Relaxed crystal structures

ZnSCl2 (R3), relaxed in r2SCAN:
{"group": "R3", "cell": {"a": 16.065, "c": 9.191}, "sites": [["Zn", "9b", -0.0003, 0.2447, 0.4978], ["Zn", "9b", 0.2442, 0.2462, 0.5], ["Cl", "9b", 0.0856, 0.1719, 0.4412], ["Cl", "9b", 0.1864, 0.3701, 0.0713], ["Cl", "9b", 0.732, 0.7308, 0.7421], ["Cl", "9b", 0.9986, 0.7326, 0.745], ["S", "9b", 0.0621, 0.133, 0.9536], ["S", "9b", 0.9374, 0.8662, 0.0504]]}

ZnSBr2 (R3m), relaxed in r2SCAN:
{"group": "R3m", "cell": {"a": 16.736, "c": 9.594}, "sites": [["Zn", "18c", 0.0009, 0.2458, 0.499], ["Br", "9b", 0.0841, 0.1682, 0.4323], ["Br", "9b", 0.1818, 0.3636, 0.067], ["Br", "18c", 0.0005, 0.7375, 0.7495], ["S", "9b", 0.0638, 0.1276, 0.9603], ["S", "9b", 0.9357, 0.8714, 0.0532]]}

ZnSF2 (R3), relaxed in r2SCAN:
{"group": "R3", "cell": {"a": 14.391, "c": 8.442}, "sites": [["Zn", "9b", -0.0017, 0.242, 0.5], ["Zn", "9b", 0.2434, 0.2405, 0.4914], ["F", "9b", 0.0935, 0.187, 0.5095], ["F", "9b", 0.1928, 0.3893, 0.0788], ["F", "9b", 0.7317, 0.7026, 0.7108], ["F", "9b", 0.9695, 0.7007, 0.7017], ["S", "9b", 1.001, 0.8708, 0.1272], ["S", "9b", 0.8706, 0.8696, 1.023]]}

ZnSBr2 (C2), relaxed in r2SCAN:
{"group": "C2", "cell": {"a": 11.076, "b": 10.989, "c": 16.769, "beta": 99.62}, "sites": [["Zn", "4c", 0.2033, 0.125, 0.3185], ["Zn", "4c", 0.4538, 0.3757, 0.3185], ["Zn", "4c", 0.9535, 0.3753, 0.3181], ["Zn", "4c", 0.2029, 0.6248, 0.3181], ["Br", "4c", 0.0564, 0.0003, 0.231], ["Br", "4c", 0.3063, 0.2505, 0.2309], ["Br", "4c", 0.8062, 0.25, 0.2305], ["Br", "4c", 0.0557, 0.5002, 0.2294], ["Br", "4c", 0.1009, 0.2509, 0.4061], ["Br", "4c", 0.3502, 0.5004, 0.4062], ["Br", "4c", 0.8512, 0.5002, 0.4061], ["Br", "4c", 0.1005, 0.7497, 0.4061], ["S", "4c", 0.2037, 0.0829, 0.0296], ["S", "4c", 0.9267, 0.1989, 0.0295], ["S", "4c", 0.8107, 0.9192, 0.0287], ["S", "4c", 0.088, 0.8033, 0.0299]]}

ZnSCl2 (C2), relaxed in r2SCAN:
{"group": "C2", "cell": {"a": 10.364, "b": 10.39, "c": 18.558, "beta": 102.77}, "sites": [["Zn", "4c", 0.19, 0.1246, 0.3461], ["Zn", "4c", 0.4396, 0.3747, 0.3456], ["Zn", "4c", 0.9395, 0.3745, 0.3443], ["Zn", "4c", 0.1895, 0.6249, 0.3441], ["Cl", "4c", 0.0357, -0.0004, 0.2709], ["Cl", "4c", 0.2839, 0.2506, 0.271], ["Cl", "4c", 0.7851, 0.2497, 0.2693], ["Cl", "4c", 0.0343, 0.5002, 0.2694], ["Cl", "4c", 0.0937, 0.2502, 0.42], ["Cl", "4c", 0.3438, 0.5005, 0.4198], ["Cl", "4c", 0.8451, 0.4992, 0.4199], ["Cl", "4c", 0.0947, 0.7493, 0.4196], ["S", "4c", 0.4168, 0.1175, 0.0215], ["S", "4c", 0.9979, 0.041, 0.055], ["S", "4c", 0.8547, 0.9152, 0.0721], ["S", "4c", -0.0577, 0.7431, 0.1087]]}

ZnSBr2 (P2), relaxed in r2SCAN:
{"group": "P2", "cell": {"a": 7.893, "b": 7.821, "c": 17.605, "beta": 90.97}, "sites": [["Zn", "2e", -0.0129, 0.0004, 0.2541], ["Zn", "2e", 0.4937, 0, 0.2549], ["Zn", "2e", 0.7444, 0.2442, 0.409], ["Zn", "2e", 0.7448, 0.7492, 0.4073], ["Br", "2e", 0.7362, 0.0149, 0.1719], ["Br", "2e", 0.2381, -0.0077, 0.1752], ["Br", "2e", -0.0026, 0.2525, 0.3333], ["Br", "2e", -0.0073, 0.7407, 0.3285], ["Br", "2e", 0.4866, 0.2536, 0.333], ["Br", "2e", 0.4901, 0.7409, 0.3293], ["Br", "2e", 0.749, -0.0047, 0.4911], ["Br", "2e", 0.7493, 0.498, 0.489], ["S", "2e", 0.2582, 0.5535, 0.0686], ["S", "2e", 0.078, 0.4357, 0.1327], ["S", "2e", 0.8478, 0.5522, 0.1155], ["S", "2e", 0.7171, 0.4226, 0.0318]]}

ZnSCl2 (C2), relaxed in PBE0:
{"group": "C2", "cell": {"a": 10.479, "b": 10.513, "c": 20.858, "beta": 99.85}, "sites": [["Zn", "4c", 0.1956, 0.1247, 0.3454], ["Zn", "4c", 0.4455, 0.3748, 0.3453], ["Zn", "4c", 0.9454, 0.3744, 0.3455], ["Zn", "4c", 0.1955, 0.6246, 0.3455], ["Cl", "4c", 0.0484, -0.0002, 0.2799], ["Cl", "4c", 0.2983, 0.2497, 0.28], ["Cl", "4c", 0.7982, 0.2496, 0.28], ["Cl", "4c", 0.0484, 0.4993, 0.2801], ["Cl", "4c", 0.0929, 0.2495, 0.4109], ["Cl", "4c", 0.343, 0.4997, 0.4108], ["Cl", "4c", 0.8429, 0.4997, 0.4108], ["Cl", "4c", 0.0928, 0.7498, 0.4107], ["S", "4c", 0.4247, 0.0588, 0.0254], ["S", "4c", 1.0128, -0.0285, 0.0497], ["S", "4c", 0.8804, 0.8506, 0.0783], ["S", "4c", -0.0315, 0.6798, 0.1026]]}

ZnSCl2 (P1), relaxed in r2SCAN:
{"group": "P1", "cell": {"a": 7.348, "b": 7.35, "c": 17.833, "alpha": 83.12, "beta": 82.74, "gamma": 88.98}, "sites": [["Zn", "1a", 0, 0, 0], ["Zn", "1a", -0.0002, 0.503, -0.0002], ["Zn", "1a", 0.4031, 0.4099, 0.3193], ["Zn", "1a", 0.4066, 0.9101, 0.3191], ["Zn", "1a", 0.5008, 1.0002, 0.998], ["Zn", "1a", 0.5006, 0.5007, 0.9977], ["Zn", "1a", 0.9041, 0.4099, 0.3188], ["Zn", "1a", 0.9068, 0.9106, 0.3185], ["S", "1a", 0.2102, 0.1369, 0.7387], ["S", "1a", 0.1684, 0.7437, 0.6217], ["S", "1a", 0.3744, 0.1662, 0.6359], ["S", "1a", 0.3438, 0.5962, 0.553], ["S", "1a", 0.4931, 0.4207, 0.62], ["S", "1a", 0.8848, 0.4603, 0.7404], ["S", "1a", 0.9434, 0.1944, 0.721], ["S", "1a", 0.9135, 0.6253, 0.6383], ["Cl", "1a", 0.0234, 0.273, 0.9239], ["Cl", "1a", 0.0231, 0.7738, 0.9221], ["Cl", "1a", 0.1298, 0.3868, 0.3961], ["Cl", "1a", 0.1328, 0.8877, 0.396], ["Cl", "1a", 0.2286, 0.9781, 0.0759], ["Cl", "1a", 0.2285, 0.4798, 0.0757], ["Cl", "1a", 0.4282, 0.1821, 0.2422], ["Cl", "1a", 0.4282, 0.6818, 0.2423], ["Cl", "1a", 0.5243, 0.2722, 0.921], ["Cl", "1a", 0.5239, 0.7728, 0.9207], ["Cl", "1a", 0.6308, 0.3882, 0.396], ["Cl", "1a", 0.6341, 0.8896, 0.3957], ["Cl", "1a", 0.7257, 0.9784, 0.076], ["Cl", "1a", 0.7255, 0.4799, 0.0758], ["Cl", "1a", 0.9284, 0.6819, 0.2418], ["Cl", "1a", 0.9286, 0.1824, 0.2415]]}
